Relaxed structures: R-3m RbHoSe2(10-14) on R-3m RbTbSe2(10-14)

1 cell of RbHoSe2(10-14) on 1 of RbTbSe2(10-14), with [1-210] along [1-210]; the film is strained by +0.9% and +0.3% in the plane and −0.1% along its normal. The learned potential PET-MAD placed the film on the substrate, for up to three pairs of terminations. DFT then relaxed up to 6 Å on each side of the interface, with the rest of the substrate held and the rest of the film rigid, and the same atoms of each slab alone.

The interface (6 Ho, 12 Rb, 24 Se and 6 Tb atoms), relaxed in r2SCAN+rVV10:
48
Lattice="4.2151 0 0 0 9.2788 0 0 0 48" pbc="T T F"
Se 0.002 2.417 6.701
Rb 2.113 8.933 6.694
Se 0 6.226 7.146
Tb 2.106 4.225 7.181
Se 2.107 4.298 9.937
Rb 0.001 1.586 10.01
Tb 4.213 6.304 10.027
Se 2.106 8.229 10.238
Se 0 6.203 12.933
Rb 2.108 3.535 13.148
Tb 2.108 8.174 13.148
Se 0 0.866 13.364
Se 2.108 8.118 16.041
Tb 0 0.81 16.256
Rb 0 5.449 16.256
Se 2.108 2.78 16.471
Se 0.003 0.734 19.143
Tb 2.111 2.704 19.359
Rb 2.111 7.34 19.363
Se 0.004 4.674 19.576
Se 2.113 2.623 22.246
Tb 0.005 4.592 22.468
Rb 0.009 9.228 22.465
Se 2.113 6.559 22.697
Se 0.006 4.526 25.353
Rb 2.112 1.833 25.558
Ho 2.114 6.477 25.562
Se 0.007 8.425 25.78
Se 2.117 6.41 28.422
Rb 0.013 3.721 28.646
Ho 0.009 8.357 28.644
Se 2.117 1.032 28.865
Se 0.011 8.272 31.501
Ho 2.116 0.965 31.721
Rb 2.116 5.605 31.723
Se 0.007 2.937 31.944
Se 2.118 0.883 34.584
Ho 0.009 2.854 34.805
Rb 0.009 7.495 34.806
Se 2.115 4.826 35.028
Se 0.009 2.799 37.721
Rb 2.117 0.162 37.947
Ho 2.115 4.726 37.93
Se 0.006 6.73 38.02
Se 2.116 4.807 40.811
Ho 0.005 6.808 40.775
Rb 0.012 2.097 41.263
Se 2.113 8.616 41.255

The strained slab of R-3m RbHoSe2(10-14) alone (6 Ho, 6 Rb and 12 Se atoms), relaxed in r2SCAN+rVV10:
24
Lattice="4.2151 0 0 0 9.2788 0 0 0 30.24" pbc="T T F"
Rb 2.114 1.734 7.145
Se 0.006 4.519 7.178
Se 0.006 8.296 7.614
Ho 2.113 6.314 7.664
Se 2.115 6.393 10.386
Rb 0.006 3.669 10.47
Ho 0.007 8.379 10.481
Se 2.116 1.014 10.683
Se 0.013 8.266 13.357
Ho 2.119 0.958 13.577
Rb 2.119 5.599 13.579
Se 0.01 2.931 13.801
Se 2.121 0.877 16.441
Ho 0.012 2.848 16.661
Rb 0.012 7.489 16.663
Se 2.118 4.821 16.884
Se 0.012 2.793 19.577
Rb 2.12 0.156 19.803
Ho 2.118 4.72 19.787
Se 0.009 6.724 19.877
Ho 0.008 6.802 22.631
Se 2.119 4.801 22.667
Rb 0.015 2.091 23.119
Se 2.116 8.61 23.111
